Relaxed crystal structures

PdGa2Se4 (Fd-3m), relaxed in r2SCAN+rVV10:
{"group": "Fd-3m", "origin": 2, "cell": {"a": 10.649}, "sites": [["Pd", "8a", 0.125, 0.125, 0.125], ["Ga", "16d", 0.5, 0.5, 0.5], ["Se", "32e", 0.2573, 0.2573, 0.2573]]}

PdGa2Se4 (Pnnm), relaxed in r2SCAN+rVV10:
{"group": "Pnnm", "cell": {"a": 6.284, "b": 14.646, "c": 3.692}, "sites": [["Pd", "2b", 0, 0, 0.5], ["Ga", "4g", 0.0983, 0.204, 0], ["Se", "4g", 0.7059, 0.1977, 0], ["Se", "4g", 0.2303, 0.0534, 0]]}

PdGa2Se4 (C2/m), relaxed in r2SCAN+rVV10:
{"group": "C2/m", "cell": {"a": 14.899, "b": 3.702, "c": 8.88, "beta": 136.53}, "sites": [["Pd", "2b", 0, 0.5, 0], ["Ga", "4i", 0.1215, 0, 0.8547], ["Se", "4i", 0.9223, 0, 0.7427], ["Se", "4i", 0.6724, 0, 0.7461]]}

PdGa2Se4 (Pnnm), relaxed in r2SCAN+rVV10:
{"group": "Pnnm", "cell": {"a": 5.437, "b": 16.347, "c": 3.726}, "sites": [["Pd", "2b", 0, 0, 0.5], ["Ga", "4g", -0.0145, 0.186, 0], ["Se", "4g", 0.1957, 0.3185, 0], ["Se", "4g", 0.2279, 0.0656, 0]]}

PdGa2Se4 (P21/c), relaxed in r2SCAN+rVV10:
{"group": "P2_1/c", "cell": {"a": 5.141, "b": 6.372, "c": 10.523, "beta": 94.52}, "sites": [["Pd", "2a", 0, 0, 0], ["Ga", "4e", -0.0012, 0.4756, 0.1481], ["Se", "4e", 0.7201, 0.3115, 0.9753], ["Se", "4e", 0.2355, 0.1487, 0.1936]]}

PdGa2Se4 (I-42d), relaxed in r2SCAN+rVV10:
{"group": "I-42d", "cell": {"a": 16.641, "c": 7.958}, "sites": [["Pd", "4b", 0, 0, 0.5], ["Pd", "8d", 0.0856, 0.25, 0.125], ["Ga", "16e", 0.1782, 0.1435, 0.6911], ["Ga", "8d", -0.0027, 0.25, 0.625], ["Se", "16e", 0.127, 0.0798, 0.4432], ["Se", "8d", 0.2324, 0.25, 0.125], ["Se", "8d", 0.9417, 0.25, 0.125], ["Se", "16e", 0.0645, 0.1805, 0.8547]]}

PdGa2Se4 (C2/m), relaxed in r2SCAN+rVV10:
{"group": "C2/m", "cell": {"a": 17.456, "b": 3.718, "c": 5.231, "beta": 94.64}, "sites": [["Pd", "2b", 0, 0.5, 0], ["Ga", "4i", 0.1739, 0, 0.0174], ["Se", "4i", 0.0635, 0, 0.2483], ["Se", "4i", 0.3028, 0, 0.2679]]}

PdGa2Se4 (C2/m), relaxed in r2SCAN+rVV10:
{"group": "C2/m", "cell": {"a": 6.698, "b": 3.773, "c": 12.913, "beta": 102.4}, "sites": [["Pd", "2b", 0, 0.5, 0], ["Ga", "4i", 0.0761, 0, 0.2826], ["Se", "4i", 0.161, 0, 0.1124], ["Se", "4i", 0.7844, 0, 0.3716]]}

PdGa2Se4 (P42/mnm), relaxed in r2SCAN+rVV10:
{"group": "P4_2/mnm", "cell": {"a": 5.38, "c": 22.386}, "sites": [["Pd", "4c", 0, 0.5, 0], ["Ga", "4d", 0, 0.5, 0.25], ["Ga", "4e", 0, 0, 0.1176], ["Se", "8j", 0.2231, 0.2231, 0.4295], ["Se", "8j", 0.2656, 0.2656, 0.1837]]}
